Relaxed point defects in Hf5ZrN5 (C2/m)

Each is one defect in a periodic cell, named by the atoms that it adds and removes. Nearby atoms may have rearranged, and its site needn't be the most stable one. Unless it was free, the lattice is the bulk crystal's, which may come from another functional.

One Hf vacancy (Hf29N30Zr6), relaxed in r2SCAN:
65
Lattice="-3.0138 6.8659 -6.0435 -6.0276 0 -12.0871 -10.1001 0 -0.0016" pbc="T T T"
Hf -18.109 4.629 -16.064
N -13.041 4.579 -16.106
Zr -15.106 4.572 -15.115
N -10.051 4.594 -15.131
Hf -12.093 4.585 -14.109
N -7.07 4.552 -14.108
Hf -14.045 2.233 -13.115
N -9.009 2.268 -13.077
N -14.088 4.547 -13.087
Hf -9.031 4.574 -13.094
Hf -11.078 2.286 -12.088
Hf -6.028 4.516 -12.087
Hf -13.196 0 -11.077
N -8.113 0 -11.067
Hf -8.11 2.233 -11.061
N -13.146 2.268 -11.099
N -8.067 4.547 -11.089
Hf -13.124 4.574 -11.082
N -10.027 2.287 -10.062
N -15.085 4.552 -10.067
Hf -10.063 4.585 -10.067
N -15.064 0 -9.992
Hf -10.113 0 -10.036
Hf -15.095 2.236 -10.02
Zr -7.022 0 -9.092
Zr -12.092 2.294 -9.071
N -7.038 2.272 -9.087
Zr -7.05 4.572 -9.061
N -12.123 0 -9.049
N -12.104 4.594 -9.045
N -9.114 0 -8.083
Hf -9.079 2.281 -8.065
N -4.056 2.314 -8.065
N -9.115 4.579 -8.07
Hf -4.047 4.629 -8.112
Hf -3.998 0 -7.992
Hf -6.017 2.292 -7.05
Hf -11.032 4.633 -7.071
Hf -11.061 0 -7.049
N -6.015 0 -7.043
N -11.074 2.319 -7.043
N -5.995 4.598 -7.033
Hf -8.064 0 -6.044
Hf -3.014 2.35 -6.044
Hf -8.064 4.58 -6.044
N -10.132 4.598 -5.056
N -10.112 0 -5.046
Hf -5.067 0 -5.039
Hf -10.111 2.292 -5.039
N -5.054 2.319 -5.046
Hf -5.096 4.633 -5.018
Hf -12.13 0 -4.096
N -7.014 0 -4.006
N -12.071 2.314 -4.024
Hf -7.049 2.281 -4.024
Zr -9.106 0 -2.997
N -4.005 0 -3.04
N -9.09 2.272 -3.002
Zr -4.036 2.294 -3.018
Hf -6.015 0 -2.053
N -1.064 0 -2.097
Hf -1.033 2.236 -2.068
N -6.101 2.287 -2.027
N -8.015 0 -1.021
Hf -2.931 0 -1.012
